Relaxed surfaces of ErAuSn (P63mc)

Miller indices refer to the conventional cell with roughly a = 4.7 Å, c = 7.4 Å. A slab's termination, or an adsorbate's site, needn't be the most stable one. Unless it was free, the lattice is the bulk crystal's, which may come from another functional.

A (10-12) slab (6 Au, 6 Er and 6 Sn atoms), relaxed in RPBE with the first 6 atoms held:
18
Lattice="4.7267 0 0 0 11.1141 0 0 0 22.3308" pbc="T T F"
Au 0 7.933 10.408
Sn 2.363 2.919 11
Au 0 1.371 11.331
Er 0 5.087 11.344
Er 2.363 10.644 11.344
Sn 2.363 7.471 11.922
Sn 0 6.084 8.021
Au 2.363 0.854 8.391
Er 0 2.673 8.647
Er 2.363 8.154 8.604
Au 2.363 4.913 9.028
Sn 0 10.49 8.992
Au 2.363 5.042 13.294
Sn 0 0.025 14
Er 0 7.62 13.98
Au 2.363 9.556 14.007
Er 2.363 2.157 14.097
Sn 0 4.45 14.777

A (10-12) slab (6 Au, 6 Er and 6 Sn atoms), relaxed in RPBE with the first 8 atoms held:
18
Lattice="4.7267 0 0 0 11.1141 0 0 0 22.3308" pbc="T T F"
Sn 0 6.084 6.771
Au 2.363 0.854 7.141
Er 0 2.673 7.397
Er 2.363 8.154 7.354
Sn 0 10.49 7.742
Au 2.363 4.913 7.778
Au 0 7.933 9.158
Sn 2.363 2.919 9.75
Er 2.363 10.699 10.026
Er 0 5.082 10.092
Au 0 1.389 10.23
Sn 2.363 7.494 10.623
Au 2.363 5.073 12.034
Er 0 7.623 12.685
Au 2.363 9.576 12.694
Sn 0 0.012 12.827
Er 2.363 2.164 12.836
Sn 0 4.464 13.509

A (10-12) slab with H added as an adsorbate (12 Au, 12 Er, 1 H and 12 Sn atoms), relaxed in RPBE with the first 16 atoms held:
37
Lattice="9.4533 0 0 0 11.1141 0 0 0 22.3308" pbc="T T F"
Sn 0 6.084 6.771
Sn 4.727 6.084 6.771
Au 2.363 0.854 7.141
Au 7.09 0.854 7.141
Er 0 2.673 7.397
Er 4.727 2.673 7.397
Er 2.363 8.154 7.354
Er 7.09 8.154 7.354
Sn 0 10.49 7.742
Sn 4.727 10.49 7.742
Au 2.363 4.913 7.778
Au 7.09 4.913 7.778
Au 0 7.933 9.158
Au 4.727 7.933 9.158
Sn 2.363 2.919 9.75
Sn 7.09 2.919 9.75
Er 4.726 5.085 10.045
Er 2.35 10.698 10.013
Er 7.103 10.697 10.013
Er 0.001 5.093 10.061
Au 4.726 1.373 10.237
Au -0.001 1.437 10.28
Sn 2.353 7.472 10.635
Sn 7.102 7.471 10.636
Au 2.355 5.006 11.99
Au 7.098 5.004 11.988
Er 0.002 7.622 12.713
Er 4.728 7.63 12.661
Au 2.33 9.578 12.674
Au 7.128 9.578 12.674
Er 2.513 2.125 12.821
Er 6.949 2.123 12.822
Sn 4.729 11.039 12.839
Sn 0.003 0.068 12.868
Sn 0 4.374 13.474
Sn 4.727 4.48 13.469
H 9.452 6.098 14.301

A (10-12) slab with H added as an adsorbate (12 Au, 12 Er, 1 H and 12 Sn atoms), relaxed in RPBE with the first 16 atoms held:
37
Lattice="9.4533 0 0 0 11.1141 0 0 0 22.3308" pbc="T T F"
Sn 0 6.084 6.771
Sn 4.727 6.084 6.771
Au 2.363 0.854 7.141
Au 7.09 0.854 7.141
Er 0 2.673 7.397
Er 4.727 2.673 7.397
Er 2.363 8.154 7.354
Er 7.09 8.154 7.354
Sn 0 10.49 7.742
Sn 4.727 10.49 7.742
Au 2.363 4.913 7.778
Au 7.09 4.913 7.778
Au 0 7.933 9.158
Au 4.727 7.933 9.158
Sn 2.363 2.919 9.75
Sn 7.09 2.919 9.75
Er 7.09 10.686 10.045
Er 4.738 5.092 10.084
Er 9.442 5.092 10.084
Er 2.363 10.704 10.069
Au 4.733 1.396 10.227
Au 9.447 1.396 10.227
Sn 2.363 7.526 10.572
Sn 7.09 7.487 10.692
Au 2.363 5.06 11.995
Au 7.09 5.059 12.05
Au 7.09 9.507 12.706
Sn 4.765 0.011 12.789
Sn 9.415 0.011 12.789
Er 2.363 2.125 12.81
Er 7.09 2.167 12.842
Er 0.18 7.628 12.767
Er 4.547 7.628 12.767
Au 2.363 9.671 12.837
Sn 0.014 4.437 13.484
Sn 4.713 4.437 13.484
H 2.363 8.196 13.903

A (10-12) slab with H added as an adsorbate (12 Au, 12 Er, 1 H and 12 Sn atoms), relaxed in RPBE with the first 20 atoms held:
37
Lattice="9.4533 0 0 0 11.1141 0 0 0 22.3308" pbc="T T F"
Sn 0 4.45 6.304
Sn 4.727 4.45 6.304
Er 2.363 2.157 6.983
Er 7.09 2.157 6.983
Sn 0 0.025 7.081
Sn 4.727 0.025 7.081
Er 0 7.62 7.101
Er 4.727 7.62 7.101
Au 2.363 9.556 7.074
Au 7.09 9.556 7.074
Au 2.363 5.042 7.787
Au 7.09 5.042 7.787
Sn 2.363 7.471 9.158
Sn 7.09 7.471 9.158
Au 0 1.371 9.75
Au 4.727 1.371 9.75
Er 0 5.087 9.737
Er 4.727 5.087 9.737
Er 2.363 10.644 9.737
Er 7.09 10.644 9.737
Sn 2.363 2.907 9.987
Sn 7.09 2.889 10.153
Au 0.01 7.998 10.656
Au 4.716 7.998 10.656
Au 2.363 4.943 11.947
Au 7.09 4.885 12.099
Sn 4.873 10.519 12.104
Sn 9.307 10.519 12.104
Er 0.179 2.658 12.446
Er 4.548 2.658 12.446
Er 7.09 8.065 12.455
Er 2.363 8.214 12.478
Au 2.363 0.318 12.78
Au 7.09 1.148 12.756
Sn 0.027 6.059 13.033
Sn 4.699 6.059 13.033
H 2.363 1.999 13.424

A (10-12) slab with S added as an adsorbate (12 Au, 12 Er, 1 S and 12 Sn atoms), relaxed in RPBE with the first 20 atoms held:
37
Lattice="9.4533 0 0 0 11.1141 0 0 0 22.3308" pbc="T T F"
Sn 0 4.45 6.304
Sn 4.727 4.45 6.304
Er 2.363 2.157 6.983
Er 7.09 2.157 6.983
Sn 0 0.025 7.081
Sn 4.727 0.025 7.081
Er 0 7.62 7.101
Er 4.727 7.62 7.101
Au 2.363 9.556 7.074
Au 7.09 9.556 7.074
Au 2.363 5.042 7.787
Au 7.09 5.042 7.787
Sn 2.363 7.471 9.158
Sn 7.09 7.471 9.158
Au 0 1.371 9.75
Au 4.727 1.371 9.75
Er 0 5.087 9.737
Er 4.727 5.087 9.737
Er 2.363 10.644 9.737
Er 7.09 10.644 9.737
Sn 2.363 2.909 9.984
Sn 7.09 2.869 10.212
Au 0.001 7.999 10.617
Au 4.726 7.999 10.617
Au 2.363 5 11.895
Au 7.09 4.942 12.06
Sn 4.88 10.507 12.053
Sn 9.3 10.507 12.053
Er 7.09 8.101 12.457
Er 2.363 8.166 12.46
Er 0.25 2.668 12.562
Er 4.476 2.668 12.562
Au 7.09 1.101 12.672
Au 2.363 0.072 12.816
Sn 0.016 6.094 13.006
Sn 4.71 6.094 13.006
S 2.363 2.311 14.074

A (10-12) slab with S added as an adsorbate (12 Au, 12 Er, 1 S and 12 Sn atoms), relaxed in RPBE with the first 16 atoms held:
37
Lattice="9.4533 0 0 0 11.1141 0 0 0 22.3308" pbc="T T F"
Sn 0 6.084 6.771
Sn 4.727 6.084 6.771
Au 2.363 0.854 7.141
Au 7.09 0.854 7.141
Er 0 2.673 7.397
Er 4.727 2.673 7.397
Er 2.363 8.154 7.354
Er 7.09 8.154 7.354
Sn 0 10.49 7.742
Sn 4.727 10.49 7.742
Au 2.363 4.913 7.778
Au 7.09 4.913 7.778
Au 0 7.933 9.158
Au 4.727 7.933 9.158
Sn 2.363 2.919 9.75
Sn 7.09 2.919 9.75
Er 4.747 5.108 10.08
Er 9.433 5.108 10.08
Er 2.363 10.676 10.111
Er 7.09 10.67 10.059
Au 4.73 1.391 10.213
Au 9.45 1.391 10.213
Sn 2.363 7.529 10.578
Sn 7.09 7.485 10.726
Au 2.363 5.014 11.961
Au 7.09 5.081 12.068
Au 7.09 9.446 12.712
Sn 4.864 0.045 12.776
Sn 9.316 0.045 12.776
Er 2.363 2.098 12.793
Er 7.09 2.204 12.871
Er 0.372 7.636 12.929
Er 4.355 7.636 12.929
Au 2.363 10.065 12.988
Sn 0.015 4.35 13.42
Sn 4.711 4.35 13.42
S 2.363 7.964 14.569

A (10-12) slab (12 Au, 12 Er and 12 Sn atoms), relaxed in RPBE with the first 20 atoms held:
36
Lattice="9.4533 0 0 0 11.1141 0 0 0 22.3308" pbc="T T F"
Sn 0 4.45 6.304
Sn 4.727 4.45 6.304
Er 2.363 2.157 6.983
Er 7.09 2.157 6.983
Sn 0 0.025 7.081
Sn 4.727 0.025 7.081
Er 0 7.62 7.101
Er 4.727 7.62 7.101
Au 2.363 9.556 7.074
Au 7.09 9.556 7.074
Au 2.363 5.042 7.787
Au 7.09 5.042 7.787
Sn 2.363 7.471 9.158
Sn 7.09 7.471 9.158
Au 0 1.371 9.75
Au 4.727 1.371 9.75
Er 0 5.087 9.737
Er 4.727 5.087 9.737
Er 2.363 10.644 9.737
Er 7.09 10.644 9.737
Sn 2.363 2.895 10.094
Sn 7.09 2.894 10.095
Au 0 7.977 10.634
Au 4.727 7.977 10.634
Au 2.363 4.94 12.017
Au 7.09 4.94 12.016
Sn 0.001 10.496 12.09
Sn 4.725 10.496 12.09
Er 0 2.683 12.44
Er 4.726 2.683 12.44
Er 2.363 8.172 12.468
Er 7.09 8.173 12.468
Au 2.363 0.87 12.689
Au 7.09 0.866 12.686
Sn 0 6.093 13.035
Sn 4.727 6.093 13.035
